Relaxed surfaces of Ag2Ga3MgNaZnS8 (P2)

Miller indices refer to the conventional cell with roughly a = 5.7 Å, b = 10.7 Å, c = 5.7 Å, beta = 90.2°. A slab's termination, or an adsorbate's site, needn't be the most stable one. Unless it was free, the lattice is the bulk crystal's, which may come from another functional.

A (021) slab (6 Ag, 9 Ga, 3 Mg, 3 Na, 24 S and 3 Zn atoms), relaxed in r2SCAN with the first 16 atoms held:
48
Lattice="5.7163 0 0 -0.0066 15.6676 0 0 0 24.8551" pbc="T T F"
S 4.257 3.63 11.313
Na 2.855 9.689 11.416
Ga 2.853 13.577 11.447
S 4.073 15.558 11.42
Ga 2.858 1.784 11.493
Mg 2.856 5.709 11.484
S 4.5 7.565 11.512
S 4.295 11.858 11.564
S 1.411 13.607 13.17
Ag 0 0.002 13.434
S 1.636 2.018 13.374
Ag -0.002 3.941 13.41
Ga -0.003 7.862 13.405
Zn -0.005 11.814 13.366
S 1.456 6.056 13.542
S 1.21 9.774 13.541
S 4.051 11.321 7.197
S 4.259 15.019 7.205
Na 2.91 5.357 7.371
S 4.668 3.281 7.537
S 4.318 7.659 7.597
Ga 3.283 13.246 8.027
Ga 3.141 9.434 8.053
Mg 3.397 1.368 8.188
S 1.316 9.44 9.249
Ag 5.468 11.489 9.384
Ag 5.648 15.332 9.377
Ga 5.703 3.647 9.472
S 1.281 5.528 9.548
Zn 5.704 7.486 9.475
S 1.62 13.369 9.48
S 1.446 1.776 9.645
S 4.255 7.849 15.219
S 4.203 0.379 15.348
S 4.053 4.125 15.291
S 4.355 11.819 15.284
Ga 2.852 2.177 15.402
Ga 2.796 6.023 15.505
Mg 2.797 9.873 15.482
Na 2.708 13.917 15.635
Ag 0.362 4.2 16.74
Zn 0.218 0.272 16.756
Ga 0.229 12.049 16.84
Ag 0.477 8.207 16.886
S 1.532 2.041 17.197
S 1.718 6.158 17.393
S 1.475 10.367 17.477
S 0.866 13.965 17.654

A (101) slab (6 Ag, 9 Ga, 3 Mg, 3 Na, 24 S and 3 Zn atoms), relaxed in r2SCAN with the first 16 atoms held:
48
Lattice="8.1237 0 0 0 10.5994 0 0 0 25.3059" pbc="T T F"
S 0.211 4.065 11.506
S 4.225 9.189 11.469
Zn 2.05 2.556 11.619
Na 6.111 2.558 11.619
Ag 2.05 7.914 11.619
Ga 6.111 7.962 11.619
S 3.888 4.065 11.731
S 7.998 9.189 11.768
S 1.895 1.198 13.46
S 6.005 6.581 13.483
Mg 0.037 5.3 13.648
Ga 4.099 5.258 13.648
Ga 0.037 10.549 13.648
Ag 4.099 10.597 13.648
S 6.303 1.198 13.837
S 2.193 6.581 13.814
S 0.178 9.15 6.985
Na 2.013 2.456 7.367
S 4.097 4.107 7.506
S 7.923 4.022 7.714
S 3.896 9.27 7.697
Ag 6.24 8.3 7.983
Ga 1.886 8.369 8.034
Zn 5.908 3.029 8.084
Ag 0.135 10.352 9.24
S 6.058 1.117 9.343
Ga 8.103 5.209 9.536
Mg 3.999 5.283 9.516
S 1.864 6.603 9.463
Ga 4.118 -0.001 9.559
S 2.204 1.168 9.78
S 6.188 6.552 9.82
S 4.275 3.998 15.536
S 0.2 9.185 15.542
Ga 2.102 7.993 15.646
Zn 6.145 2.5 15.712
S 8.026 4.012 15.746
Ag 6.301 7.655 15.823
Na 2.075 2.405 15.866
S 4.098 9.075 15.862
Ga 8.015 5.714 17.142
Mg 4.2 5.711 17.189
Ga 4.072 0.221 17.338
Ag 0.123 0.306 17.446
S 1.912 6.691 17.588
S 5.977 1.304 17.691
S 2.314 1.046 18.25
S 6.265 6.547 18.153

A (120) slab (6 Ag, 9 Ga, 3 Mg, 3 Na, 24 S and 3 Zn atoms), relaxed in r2SCAN with the first 16 atoms held:
48
Lattice="5.769 0 0 0.0065 15.5901 0 0 0 24.8187" pbc="T T F"
S 4.329 11.64 11.296
Zn 2.885 1.738 11.432
S 4.077 15.366 11.399
Mg 2.886 5.699 11.501
S 4.535 7.596 11.488
Ag 2.888 9.573 11.475
Ga 2.889 13.46 11.464
S 4.27 3.654 11.713
S 1.499 1.874 13.363
Ga 5.769 3.575 13.413
S 1.238 5.544 13.391
Ag 5.772 11.396 13.442
S 1.701 13.252 13.359
Na 5.774 15.233 13.376
Ga 5.771 7.509 13.453
S 1.447 9.239 13.522
S 4.297 0.387 7.092
S 3.866 3.988 7.155
S 4.591 11.704 7.541
S 4.395 7.768 7.78
Ga 3.143 2.01 7.924
Zn 3.143 5.87 8.037
Ag 3.391 13.892 7.982
Mg 3.283 9.886 8.28
Na 5.638 3.806 9.211
Ag 5.57 15.542 9.268
S 1.615 1.884 9.522
S 1.444 5.984 9.547
Ga 0.041 7.78 9.55
S 1.205 9.748 9.546
Ga 5.707 11.81 9.467
S 1.45 13.49 9.617
S 4.294 7.385 15.166
Mg 2.959 1.514 15.319
S 4.145 11.129 15.349
S 4.492 3.479 15.372
Ga 2.851 9.27 15.445
Zn 2.804 12.958 15.358
Ag 2.6 5.489 15.635
S 4.212 15.028 15.582
Ga 0.321 14.982 16.702
Ag 0.425 7.191 16.804
Ga 0.406 3.353 16.863
S 1.369 1.347 17.257
S 1.444 13.242 17.256
S 1.973 8.991 17.432
Na 0.025 10.835 17.46
S 1.36 5.016 17.774

A (10-1) slab (6 Ag, 9 Ga, 3 Mg, 3 Na, 24 S and 3 Zn atoms), relaxed in r2SCAN with the first 16 atoms held:
48
Lattice="8.1191 0 0 0 10.5994 0 0 0 25.3389" pbc="T T F"
S 5.941 4.065 11.472
S 1.844 9.189 11.519
Ga 4.022 5.258 11.665
Mg 8.082 5.3 11.665
Ga 8.082 10.549 11.665
Ag 4.022 10.597 11.665
S 6.2 9.189 11.811
S 2.103 4.065 11.859
S 0.134 1.198 13.525
S 4.17 6.581 13.572
Zn 1.974 2.556 13.696
Na 6.033 2.558 13.696
Ag 1.974 7.914 13.696
Ga 6.033 7.962 13.696
S 7.897 6.581 13.82
S 3.814 1.198 13.867
S 5.863 9.014 7.092
S 1.956 4.235 7.187
S 6.257 4.009 7.643
S 2.205 9.055 7.701
Mg 4.084 5.16 7.931
Ga 0.096 5.006 8
Ag 7.918 10.036 8.028
Ga 4.229 10.042 8.098
S 4.203 1.244 9.372
Na 1.996 2.62 9.517
Ag 6.021 8.252 9.488
Zn 6.099 2.548 9.638
S 0.05 6.634 9.554
Ga 1.977 7.958 9.652
S 7.941 1.205 9.773
S 3.896 6.648 9.821
S 1.853 4.028 15.525
S 5.944 9.32 15.479
Mg 4.033 5.2 15.762
Ga 8.045 5.214 15.771
S 2.043 9.296 15.807
Ga 3.994 10.575 15.767
Ag 8.107 0.414 15.95
S 6.157 3.989 15.983
Ga 2.053 7.547 17.146
Ag 5.925 7.576 17.256
Zn 6.234 2.017 17.404
S 4.163 1.164 17.612
S 0.104 6.551 17.609
S 3.8 6.45 17.852
Na 1.993 2.762 18.036
S 8.035 1.183 18.25
